Relaxed structures from a DFT study of these cases:
- a Ga dangling bond (backed by two As and one O) near the interface of Al2O3 on Ga-terminated GaAs(001)
- a Ga dangling bond (backed by two As and one O) with added Cl near the interface of Al2O3 on Ga-terminated GaAs(001)

They can include metastable forms and reference structures, such as a clean host or a free molecule. Learned potentials proposed many of the starting structures, and made any amorphous part.

A periodic cell (Al56As48ClGa56HO95, charge +1, net moment 1 μB), relaxed in r2SCAN:
257
Lattice="11.3358 0 0 0 11.3358 0 -0.0466 0.1965 31.2178" pbc="T T T"
Ga 8.648 8.699 0.142
Ga 8.133 2.71 0.212
O 1.726 4.038 0.242
Ga 2.587 8.778 0.242
Ga 5.796 5.513 0.316
Ga 5.242 0.444 0.48
Ga 0.31 11.121 0.621
Ga 2.88 2.891 0.978
As 9.79 4.271 1.377
As 1.258 7.114 1.471
As 7.07 7.265 1.495
As 4.098 10.036 1.729
As 9.875 9.989 1.793
As 6.962 1.43 1.855
As 4.381 4.434 1.953
As 1.445 1.34 2.082
Ga 8.472 5.727 2.91
Ga 11.21 2.972 2.995
Ga 2.703 5.823 3.04
Ga 5.619 8.591 3.011
Ga 11.311 8.474 3.081
Ga 8.447 0.04 3.208
Ga 5.722 2.951 3.315
Ga 2.87 11.307 3.405
As 9.855 1.549 4.513
As 1.337 4.335 4.46
As 9.855 7.089 4.47
As 4.172 7.208 4.469
As 7.009 9.942 4.545
As 7.147 4.418 4.566
As 1.335 9.886 4.607
As 4.266 1.504 4.665
Ga 11.269 0.079 5.916
Ga 2.752 2.933 5.947
Ga 11.283 5.725 5.925
Ga 5.603 5.783 5.895
Ga 8.457 8.519 5.92
Ga 5.666 0.057 6.024
Ga 8.483 2.94 5.978
Ga 2.799 8.545 5.998
As 4.203 4.354 7.329
As 9.863 9.981 7.324
As 1.35 1.482 7.353
As 7.072 1.513 7.389
As 9.892 4.33 7.389
As 1.361 7.133 7.373
As 7.017 7.152 7.363
As 4.204 9.986 7.392
Ga 2.775 0.071 8.79
Ga 8.483 0.067 8.771
Ga 5.607 2.927 8.77
Ga 11.279 2.891 8.792
Ga 2.799 5.745 8.78
Ga 8.438 5.731 8.785
Ga 5.623 8.577 8.801
Ga 11.288 8.588 8.774
As 4.205 1.493 10.177
As 9.872 1.466 10.215
As 1.377 4.317 10.152
As 7.024 4.32 10.214
As 4.188 7.179 10.209
As 9.848 7.174 10.172
As 1.366 9.991 10.224
As 7.058 10.007 10.173
Ga 11.303 5.755 11.544
Ga 5.645 0.078 11.592
Ga 2.76 2.899 11.576
Ga 8.414 2.852 11.636
Ga 5.616 5.778 11.626
Ga 8.445 8.593 11.614
Ga 11.298 0.079 11.665
Ga 2.782 8.581 11.685
As 4.152 4.334 12.946
As 9.904 4.305 12.914
As 1.33 7.115 13.04
As 6.993 7.245 13.037
As 4.265 10.027 13.033
As 6.998 1.447 13.096
As 1.385 1.523 13.05
As 9.879 9.965 13.051
Ga 8.495 5.751 14.244
Ga 2.896 0.153 14.444
Ga 5.489 2.936 14.406
Ga 11.285 2.98 14.443
Ga 2.78 5.693 14.45
Ga 11.307 8.573 14.502
Ga 8.434 11.302 14.506
Ga 5.553 8.603 14.599
As 6.991 4.438 15.558
As 9.876 1.486 15.787
As 9.832 7.038 15.817
As 1.584 9.954 15.766
As 4.005 7.191 15.877
As 4.118 1.642 15.985
As 1.359 4.312 15.952
As 7.083 9.947 16.087
Ga 8.225 2.895 16.883
Ga 0.224 0.185 16.972
Ga 5.616 5.809 17.039
Ga 5.815 0.398 17.229
Ga 0.16 5.979 17.324
Ga 8.2 8.006 17.35
Ga 2.371 2.717 17.614
Ga 2.622 8.602 17.725
O 6.997 1.781 17.865
O 6.653 7.147 17.94
O 0.89 7.686 17.895
H 5.014 4.735 18.005
O 1.286 1.228 18.179
O 8.7 3.71 18.436
O 11.163 10.4 18.414
O 4.303 8.4 18.619
O 4.774 11.248 18.682
Al 11.084 8.697 18.814
O 11.245 5.09 18.916
O 9.414 7.993 18.856
O 2.822 3.889 18.988
O 2.318 9.981 19.211
Al 7.529 2.431 19.492
Al 5.801 7.615 19.534
Al 1.106 11.285 19.562
Al 10.019 3.878 19.668
Al 4.038 9.756 19.783
Al 5.19 0.802 20.111
O 6.375 3.78 20.06
Al 4.371 4.053 20.083
Al 1.371 4.759 20.127
O 4.892 6.052 20.192
O 6.904 0.765 20.299
O 9.123 2.306 20.286
O 0.333 3.17 20.329
O 1.864 6.611 20.274
O 7.32 6.907 20.391
O 6.061 9.317 20.39
Al 8.861 7.68 20.582
O 11.304 8.604 20.585
O 4.333 2.242 20.693
O 9.035 4.915 20.847
Al 7.223 5.194 20.798
O 10.881 11.279 20.758
O 1.842 0.884 20.991
Al 3.449 6.698 21.033
O 3.842 8.444 21.143
O 8.719 9.363 21.098
Al 7.314 10.5 21.183
O 4.267 11.022 21.177
Al 9.723 1.127 21.34
O 3.057 4.66 21.262
Al 0.557 7.077 21.411
O 0.297 5.291 21.645
Al 10.382 9.804 21.59
Al 0.882 2.211 21.656
Al 3.367 1.194 21.826
O 9.874 7.133 22.041
O 8.551 0.239 22.206
Al 4.998 9.277 22.258
Al 9.978 5.258 22.39
O 6.738 5.206 22.509
O 10.751 1.851 22.602
O 2.155 2.739 22.802
O 6.452 10.327 22.819
O 3.526 6.557 22.901
Al 2.959 4.487 23.023
O 1.035 7.682 23.018
O 6.021 7.871 23.022
O 6.655 2.111 23.243
O 9.003 3.854 23.298
Al 5.372 6.184 23.319
O 10.734 9.688 23.32
O 3.969 0.849 23.456
Al 7.212 3.795 23.495
O 4.609 4.374 23.605
O 3.699 9.404 23.596
Al 7.642 0.34 23.739
Al 10.63 7.618 23.83
Al 2.628 7.915 23.8
Al 9.824 2.456 23.99
O 10.621 5.822 24.019
Al 7.126 8.848 24.082
O 1.467 0.684 24.259
Al 5.322 1.62 24.265
O 2.012 4.444 24.547
Al 0.358 10.666 24.474
Al 3.054 10.895 24.456
Al 1.522 2.571 24.598
O 8.228 10.183 24.552
O 8.753 7.804 24.677
O 8.747 1.384 24.818
O 11.143 3.087 24.941
O 1.74 9.689 25.026
O 6.791 4.225 25.137
O 5.265 6.287 25.072
O 6.403 0.492 25.191
Al 4.981 4.454 25.399
Al 10.851 4.802 25.396
O 4.67 2.647 25.512
O 2.31 7.183 25.473
Al 9.455 9.381 25.505
O 10.997 8.167 25.574
O 6.092 8.953 25.61
O 10.581 10.774 25.823
O 3.965 11.393 25.93
Al 2.227 5.458 26.011
Al 1.311 8.458 26.238
O 2.016 2.306 26.348
O 9.368 5.141 26.317
Al 5.83 7.333 26.335
Al 7.773 1.149 26.399
Al 5.623 10.522 26.361
Al 8.944 7.087 26.5
Al 3.687 1.729 26.593
Al 7.582 4.57 26.693
O 3.732 4.856 26.651
O 0.609 5.24 26.73
O 7.315 6.503 26.81
O 7.91 2.788 26.996
O 8.853 8.905 27.098
Al 10.522 11.104 27.549
O 4.592 7.224 27.58
O 6.665 11.475 27.589
Al 0.843 2.307 27.745
O 9.059 0.701 27.792
O 6.034 4.519 27.795
O 2.05 8.998 27.777
O 4.786 9.827 27.829
O 10.648 3.174 27.922
O 0.707 0.55 27.974
O 9.932 6.911 27.997
Al 10.385 5.161 28.088
O 4.329 1.651 28.211
Al 4.495 5.532 28.26
Al 8.986 2.636 28.4
Al 3.718 8.519 28.386
O 10.977 9.724 28.533
O 8.621 4.502 28.745
Al 9.64 8.546 28.755
Al 4.765 11.283 28.774
Al 1.388 10.361 28.922
O 1.88 2.87 29.056
O 3.034 5.406 29.149
Al 7.625 11.456 29.198
Al 6.944 4.846 29.283
O 2.976 11.291 29.307
Al 3.111 1.725 29.516
O 0.089 5.332 29.58
O 5.689 6.04 29.725
O 8.394 9.851 29.717
O 8.059 1.883 29.785
Al 1.71 4.57 29.786
O 3.539 8.487 30.076
O 5.948 11.392 30.08
Cl 10.771 1.58 30.549
O 9.773 7.724 30.468
O 1.168 10.121 30.734
O 6.903 4.244 30.937
O 3.918 1.952 31.049
Ga 10.829 6.24 31.124

A periodic cell (Al56As48ClGa56HO95, charge +2), relaxed in r2SCAN:
257
Lattice="11.3358 0 0 0 11.3358 0 -0.0466 0.1965 31.2178" pbc="T T T"
Ga 8.646 8.703 0.136
Ga 8.129 2.71 0.202
Ga 2.587 8.779 0.235
O 1.717 4.04 0.253
Ga 5.793 5.517 0.308
Ga 5.241 0.445 0.473
Ga 0.31 11.122 0.616
Ga 2.879 2.891 0.974
As 9.789 4.272 1.37
As 1.257 7.115 1.466
As 7.069 7.268 1.492
As 4.096 10.038 1.726
As 9.877 9.989 1.79
As 6.962 1.432 1.851
As 4.38 4.436 1.947
As 1.447 1.338 2.081
Ga 8.472 5.73 2.9
Ga 11.21 2.977 2.983
Ga 2.701 5.825 3.029
Ga 5.62 8.594 3.003
Ga 11.312 8.475 3.075
Ga 8.447 0.042 3.199
Ga 5.722 2.952 3.306
Ga 2.874 11.307 3.402
As 9.857 1.551 4.503
As 1.337 4.337 4.451
As 9.856 7.09 4.463
As 4.172 7.208 4.461
As 7.011 9.945 4.538
As 7.148 4.419 4.557
As 1.338 9.885 4.603
As 4.268 1.506 4.66
Ga 11.27 0.082 5.91
Ga 2.751 2.937 5.941
Ga 11.284 5.727 5.92
Ga 5.604 5.786 5.889
Ga 8.46 8.521 5.914
Ga 5.669 0.057 6.019
Ga 8.485 2.941 5.971
Ga 2.803 8.544 5.995
As 1.353 1.482 7.345
As 4.206 4.356 7.32
As 9.867 9.982 7.318
As 7.077 1.513 7.381
As 9.894 4.329 7.382
As 1.364 7.132 7.366
As 7.02 7.153 7.354
As 4.207 9.986 7.386
Ga 2.777 0.072 8.788
Ga 8.486 0.068 8.77
Ga 5.611 2.93 8.765
Ga 11.282 2.89 8.79
Ga 2.803 5.744 8.779
Ga 8.44 5.733 8.782
Ga 5.627 8.578 8.8
Ga 11.291 8.589 8.771
As 1.381 4.314 10.146
As 4.211 1.494 10.168
As 9.877 1.466 10.211
As 7.029 4.319 10.209
As 4.192 7.179 10.203
As 9.853 7.173 10.164
As 1.37 9.991 10.218
As 7.064 10.007 10.167
Ga 11.306 5.753 11.543
Ga 5.651 0.083 11.591
Ga 2.765 2.897 11.578
Ga 8.42 2.853 11.641
Ga 5.62 5.778 11.627
Ga 8.451 8.593 11.614
Ga 11.302 0.078 11.669
Ga 2.787 8.581 11.687
As 4.159 4.332 12.941
As 9.912 4.304 12.912
As 1.391 1.519 13.048
As 1.335 7.113 13.032
As 7.001 7.242 13.029
As 4.272 10.028 13.025
As 9.884 9.965 13.048
As 7.005 1.447 13.094
Ga 8.503 5.75 14.252
Ga 5.491 2.934 14.415
Ga 11.295 2.981 14.45
Ga 2.905 0.149 14.454
Ga 2.785 5.695 14.455
Ga 11.31 8.567 14.507
Ga 8.439 11.3 14.514
Ga 5.565 8.609 14.596
As 6.993 4.439 15.554
As 9.886 1.484 15.782
As 9.836 7.039 15.82
As 1.593 9.941 15.763
As 4.021 7.197 15.858
As 4.121 1.643 15.986
As 1.367 4.313 15.954
As 7.087 9.946 16.088
Ga 8.235 2.898 16.889
Ga 0.231 0.182 16.981
Ga 5.618 5.811 17.047
Ga 5.823 0.403 17.239
Ga 0.165 5.982 17.334
Ga 8.198 8.001 17.362
Ga 2.372 2.716 17.63
Ga 2.605 8.622 17.77
O 7.009 1.782 17.858
O 6.648 7.146 17.94
O 0.886 7.693 17.899
H 4.999 4.733 17.987
O 1.291 1.224 18.18
O 8.707 3.72 18.431
O 11.17 10.396 18.414
O 4.298 8.403 18.608
O 4.772 11.264 18.683
Al 11.074 8.696 18.825
O 11.249 5.092 18.918
O 9.408 7.988 18.859
O 2.828 3.892 18.989
O 2.327 9.985 19.221
Al 7.527 2.429 19.496
Al 5.795 7.614 19.543
Al 1.104 11.284 19.577
Al 10.021 3.879 19.672
Al 4.063 9.761 19.787
Al 5.186 0.813 20.12
O 6.374 3.78 20.052
Al 4.369 4.057 20.096
Al 1.37 4.764 20.14
O 4.881 6.045 20.184
O 6.902 0.773 20.294
O 9.126 2.306 20.277
O 0.336 3.172 20.327
O 1.86 6.62 20.278
O 7.311 6.905 20.393
O 6.065 9.327 20.357
Al 8.853 7.677 20.592
O 11.3 8.607 20.59
O 4.329 2.25 20.705
O 9.034 4.915 20.846
Al 7.223 5.19 20.8
O 10.878 11.277 20.756
O 1.84 0.885 20.994
Al 3.446 6.698 21.038
O 3.866 8.44 21.135
O 8.714 9.361 21.096
Al 7.31 10.5 21.177
O 4.267 11.026 21.178
Al 9.721 1.129 21.338
O 3.046 4.663 21.266
Al 0.551 7.08 21.418
O 0.292 5.292 21.646
Al 10.373 9.807 21.597
Al 0.88 2.214 21.66
Al 3.362 1.197 21.836
O 9.87 7.132 22.043
O 8.548 0.237 22.2
Al 4.992 9.276 22.278
Al 9.974 5.257 22.395
O 6.732 5.202 22.507
O 10.747 1.853 22.599
O 2.155 2.735 22.804
O 6.447 10.325 22.811
O 3.523 6.562 22.903
Al 2.953 4.486 23.028
O 1.029 7.682 23.024
O 6.02 7.869 23.022
O 6.651 2.107 23.241
O 8.998 3.852 23.296
Al 5.368 6.181 23.323
O 10.73 9.688 23.324
O 3.966 0.843 23.461
Al 7.207 3.791 23.495
O 4.603 4.376 23.605
O 3.689 9.401 23.599
Al 7.639 0.337 23.737
Al 10.626 7.616 23.837
Al 2.62 7.912 23.81
Al 9.82 2.455 23.991
O 10.618 5.82 24.021
Al 7.13 8.839 24.086
O 1.463 0.683 24.263
Al 5.32 1.616 24.267
O 8.226 10.179 24.546
Al 0.354 10.665 24.479
Al 3.048 10.893 24.463
Al 1.518 2.567 24.604
O 2.006 4.442 24.55
O 8.751 7.801 24.677
O 8.742 1.382 24.816
O 11.139 3.084 24.942
O 1.736 9.687 25.033
O 6.786 4.224 25.135
O 5.26 6.286 25.075
O 6.401 0.488 25.19
Al 4.976 4.452 25.4
Al 10.849 4.8 25.398
O 4.667 2.646 25.51
O 2.304 7.18 25.479
Al 9.451 9.382 25.508
O 10.992 8.166 25.579
O 6.091 8.949 25.61
O 10.576 10.774 25.826
O 3.963 11.391 25.935
Al 2.223 5.455 26.015
Al 1.306 8.456 26.246
O 9.365 5.14 26.319
Al 5.826 7.331 26.338
Al 7.768 1.15 26.398
O 2.013 2.304 26.353
Al 5.621 10.517 26.36
Al 8.941 7.085 26.502
Al 3.686 1.729 26.594
Al 7.577 4.569 26.689
O 3.728 4.852 26.655
O 0.605 5.236 26.735
O 7.312 6.5 26.81
O 7.909 2.789 26.994
O 8.847 8.903 27.099
O 4.587 7.22 27.582
Al 10.518 11.105 27.552
O 6.657 11.477 27.59
Al 0.842 2.306 27.749
O 9.052 0.698 27.795
O 6.034 4.517 27.797
O 2.049 8.996 27.784
O 4.788 9.822 27.83
O 10.647 3.172 27.926
O 0.703 0.55 27.981
O 9.93 6.909 28
Al 10.386 5.159 28.088
O 4.328 1.653 28.212
Al 4.495 5.528 28.261
Al 8.983 2.639 28.398
Al 3.719 8.517 28.389
O 10.975 9.723 28.533
O 8.625 4.501 28.752
Al 9.639 8.545 28.751
Al 4.77 11.284 28.767
Al 1.388 10.362 28.919
O 1.875 2.865 29.066
O 3.045 5.392 29.167
Al 7.626 11.457 29.193
Al 6.948 4.849 29.281
O 2.979 11.287 29.308
Al 3.112 1.722 29.516
O 0.091 5.332 29.58
O 5.696 6.048 29.722
O 8.393 9.852 29.718
O 8.057 1.884 29.783
Al 1.71 4.565 29.793
O 3.546 8.478 30.081
O 5.949 11.392 30.079
O 9.772 7.726 30.47
Cl 10.762 1.586 30.562
O 1.167 10.121 30.733
O 6.901 4.248 30.939
O 3.916 1.951 31.051
Ga 10.826 6.243 31.115

A periodic cell (Al56As48ClGa56HO95), relaxed in r2SCAN:
257
Lattice="11.3358 0 0 0 11.3358 0 -0.0466 0.1965 31.2178" pbc="T T T"
Ga 8.658 8.707 0.148
Ga 8.144 2.719 0.22
O 1.742 4.046 0.232
Ga 2.596 8.787 0.249
Ga 5.807 5.52 0.325
Ga 5.25 0.452 0.487
Ga 0.32 11.129 0.629
Ga 2.89 2.901 0.983
As 9.8 4.278 1.384
As 1.268 7.122 1.477
As 7.081 7.273 1.499
As 4.107 10.043 1.733
As 9.884 9.998 1.796
As 6.972 1.437 1.859
As 4.391 4.442 1.959
As 1.453 1.351 2.085
Ga 8.481 5.734 2.922
Ga 11.219 2.978 3.009
Ga 5.628 8.599 3.02
Ga 2.714 5.831 3.052
Ga 11.318 8.482 3.091
Ga 8.455 0.047 3.218
Ga 5.73 2.958 3.325
Ga 2.877 11.316 3.41
As 9.862 1.556 4.522
As 1.348 4.343 4.469
As 9.864 7.096 4.478
As 4.182 7.216 4.478
As 7.155 4.425 4.574
As 1.343 9.896 4.613
As 7.018 9.949 4.552
As 4.274 1.51 4.671
Ga 11.278 0.086 5.926
Ga 11.292 5.733 5.934
Ga 5.611 5.789 5.905
Ga 8.465 8.525 5.929
Ga 5.673 0.065 6.032
Ga 2.761 2.939 5.957
Ga 8.491 2.947 5.988
Ga 2.805 8.554 6.005
As 4.211 4.36 7.339
As 9.871 9.988 7.333
As 1.358 1.489 7.363
As 7.079 1.52 7.398
As 9.9 4.338 7.397
As 1.369 7.142 7.382
As 7.025 7.159 7.372
As 4.211 9.993 7.4
Ga 2.783 0.077 8.796
Ga 8.49 0.074 8.776
Ga 5.613 2.932 8.777
Ga 11.287 2.899 8.798
Ga 8.446 5.737 8.79
Ga 2.806 5.753 8.785
Ga 5.629 8.584 8.807
Ga 11.295 8.595 8.78
As 4.209 1.498 10.188
As 9.879 1.473 10.222
As 1.384 4.326 10.161
As 7.029 4.328 10.222
As 4.195 7.186 10.218
As 9.855 7.181 10.181
As 1.373 9.998 10.233
As 7.065 10.015 10.18
Ga 11.31 5.763 11.547
Ga 5.651 0.081 11.594
Ga 2.766 2.908 11.576
Ga 8.42 2.859 11.632
Ga 5.623 5.784 11.625
Ga 8.45 8.6 11.616
Ga 11.304 0.088 11.664
Ga 2.789 8.587 11.685
As 9.908 4.313 12.918
As 4.159 4.341 12.952
As 1.337 7.123 13.049
As 6.997 7.252 13.046
As 4.269 10.033 13.044
As 1.392 1.532 13.056
As 7.004 1.453 13.1
As 9.887 9.973 13.055
Ga 8.498 5.758 14.237
Ga 2.899 0.162 14.435
Ga 5.498 2.943 14.398
Ga 11.286 2.984 14.436
Ga 2.786 5.696 14.442
Ga -0.019 8.585 14.498
Ga 8.441 11.311 14.498
Ga 5.554 8.604 14.6
As 7 4.442 15.565
As 9.878 1.492 15.794
As 9.838 7.044 15.816
As 1.59 9.971 15.771
As 4.006 7.184 15.892
As 4.127 1.649 15.984
As 1.362 4.317 15.951
As 7.091 9.955 16.087
Ga 8.229 2.898 16.878
Ga 0.229 0.195 16.964
Ga 5.626 5.812 17.035
Ga 5.818 0.402 17.218
Ga 0.166 5.985 17.313
Ga 8.212 8.018 17.339
Ga 2.381 2.726 17.597
Ga 2.648 8.587 17.675
O 6.998 1.787 17.873
O 6.669 7.154 17.941
O 0.905 7.688 17.892
H 5.041 4.74 18.026
O 1.291 1.242 18.178
O 8.706 3.71 18.44
O 11.166 10.414 18.417
O 4.318 8.406 18.628
O 4.786 11.241 18.681
Al 11.107 8.708 18.804
O 11.253 5.098 18.916
O 9.431 8.007 18.853
O 2.825 3.896 18.988
O 2.318 9.989 19.209
Al 7.542 2.443 19.489
Al 5.819 7.627 19.526
Al 1.117 11.298 19.548
Al 10.028 3.886 19.665
Al 4.023 9.761 19.776
Al 5.207 0.8 20.1
O 6.389 3.789 20.069
Al 4.386 4.059 20.067
Al 1.383 4.763 20.114
O 4.917 6.069 20.199
O 6.919 0.767 20.305
O 9.132 2.318 20.296
O 0.34 3.179 20.331
O 1.88 6.613 20.271
O 7.339 6.921 20.392
O 6.074 9.318 20.417
Al 8.881 7.694 20.573
O -0.016 8.609 20.582
O 4.35 2.244 20.681
O 9.047 4.925 20.849
Al 7.234 5.209 20.797
O 10.896 11.291 20.762
O 1.856 0.894 20.99
Al 3.466 6.706 21.026
O 3.835 8.456 21.149
O 8.737 9.375 21.101
Al 7.331 10.509 21.188
O 4.28 11.026 21.176
Al 9.736 1.136 21.342
O 3.082 4.668 21.259
Al 0.576 7.085 21.404
O 0.313 5.301 21.646
Al 10.403 9.812 21.583
Al 0.896 2.219 21.654
Al 3.385 1.198 21.814
O 9.888 7.145 22.041
O 8.565 0.251 22.213
Al 5.014 9.29 22.239
Al 9.994 5.271 22.385
O 6.753 5.221 22.512
O 10.765 1.86 22.605
O 2.164 2.754 22.801
O 6.467 10.339 22.827
O 3.541 6.564 22.9
Al 2.975 4.498 23.017
O 1.051 7.693 23.014
O 6.031 7.884 23.023
O 6.67 2.125 23.246
O 9.017 3.867 23.302
Al 5.385 6.196 23.316
O 10.748 9.697 23.318
O 3.981 0.865 23.452
Al 7.226 3.81 23.496
O 4.623 4.381 23.607
O 3.715 9.417 23.594
Al 7.654 0.353 23.741
Al 10.646 7.63 23.822
Al 2.647 7.926 23.788
Al 9.837 2.468 23.989
O 10.634 5.835 24.018
Al 7.132 8.867 24.08
O 1.48 0.697 24.257
Al 5.333 1.635 24.263
Al 3.068 10.907 24.449
O 2.026 4.458 24.544
Al 0.37 10.679 24.47
Al 1.535 2.585 24.593
O 8.239 10.197 24.559
O 8.765 7.817 24.677
O 8.76 1.397 24.82
O 11.156 3.099 24.941
O 1.754 9.704 25.023
O 6.806 4.238 25.139
O 5.279 6.299 25.07
O 6.413 0.507 25.192
Al 4.995 4.466 25.399
Al 10.863 4.815 25.394
O 4.684 2.659 25.515
O 2.326 7.197 25.467
Al 9.468 9.391 25.503
O 11.011 8.178 25.569
O 6.102 8.967 25.613
O 10.595 10.784 25.821
O 3.976 11.405 25.927
Al 2.239 5.472 26.007
Al 1.326 8.47 26.23
O 2.027 2.318 26.344
O 9.38 5.153 26.316
Al 5.843 7.346 26.332
Al 7.786 1.159 26.399
Al 5.634 10.536 26.363
Al 8.955 7.1 26.498
Al 3.697 1.739 26.591
O 3.745 4.87 26.647
Al 7.594 4.58 26.697
O 0.621 5.253 26.727
O 7.326 6.515 26.811
O 7.919 2.797 26.997
O 8.867 8.917 27.097
Al 10.534 11.114 27.547
O 4.606 7.238 27.58
O 6.681 11.483 27.587
Al 0.852 2.318 27.74
O 9.074 0.714 27.789
O 6.042 4.531 27.793
O 2.059 9.01 27.773
O 4.793 9.841 27.829
O 10.657 3.186 27.921
O 0.719 0.561 27.969
O 9.942 6.923 27.995
Al 10.393 5.173 28.088
O 4.336 1.658 28.211
Al 4.503 5.546 28.26
Al 8.996 2.644 28.401
Al 3.725 8.53 28.384
O 10.986 9.735 28.533
O 8.625 4.514 28.738
Al 9.649 8.557 28.758
Al 4.766 11.291 28.781
Al 1.396 10.369 28.926
O 1.891 2.884 29.048
O 3.03 5.431 29.131
Al 7.632 11.465 29.201
Al 6.948 4.851 29.285
O 2.98 11.303 29.308
Al 3.118 1.737 29.519
O 0.094 5.341 29.579
O 5.689 6.04 29.728
O 8.403 9.86 29.717
O 8.068 1.891 29.784
Al 1.717 4.584 29.78
O 3.542 8.504 30.072
O 5.955 11.4 30.08
Cl 10.783 1.585 30.541
O 9.782 7.734 30.466
O 1.175 10.13 30.735
O 6.912 4.25 30.937
O 3.928 1.962 31.047
Ga 10.839 6.249 31.133
